Relaxed crystal structures

VIrPt2 (P4/mmm), relaxed in r2SCAN:
{"group": "P4/mmm", "cell": {"a": 3.83, "c": 3.933}, "sites": [["V", "1a", 0, 0, 0], ["Ir", "1c", 0.5, 0.5, 0], ["Pt", "2e", 0, 0.5, 0.5]]}

VIrPt2 (Cmcm), relaxed in r2SCAN:
{"group": "Cmcm", "cell": {"a": 5.457, "b": 9.567, "c": 4.405}, "sites": [["V", "4c", 0, 0.3269, 0.25], ["Ir", "4c", 0, 0.8298, 0.25], ["Pt", "8g", 0.2519, 0.0828, 0.25]]}

VIrPt2 (P4/mmm), no spin, relaxed in r2SCAN:
{"group": "P4/mmm", "cell": {"a": 3.822, "c": 3.929}, "sites": [["V", "1a", 0, 0, 0], ["Ir", "1c", 0.5, 0.5, 0], ["Pt", "2e", 0, 0.5, 0.5]]}

WMoPt2 (P4/mmm), relaxed in r2SCAN:
{"group": "P4/mmm", "cell": {"a": 3.837, "c": 4.134}, "sites": [["Mo", "1a", 0, 0, 0], ["W", "1c", 0.5, 0.5, 0], ["Pt", "2e", 0, 0.5, 0.5]]}

TiOsPt2 (P4/mmm), relaxed in r2SCAN:
{"group": "P4/mmm", "cell": {"a": 3.825, "c": 4.009}, "sites": [["Ti", "1a", 0, 0, 0], ["Os", "1c", 0.5, 0.5, 0], ["Pt", "2e", 0, 0.5, 0.5]]}

VWPt2 (P4/mmm), relaxed in r2SCAN:
{"group": "P4/mmm", "cell": {"a": 3.815, "c": 4.041}, "sites": [["V", "1a", 0, 0, 0], ["W", "1c", 0.5, 0.5, 0], ["Pt", "2e", 0, 0.5, 0.5]]}
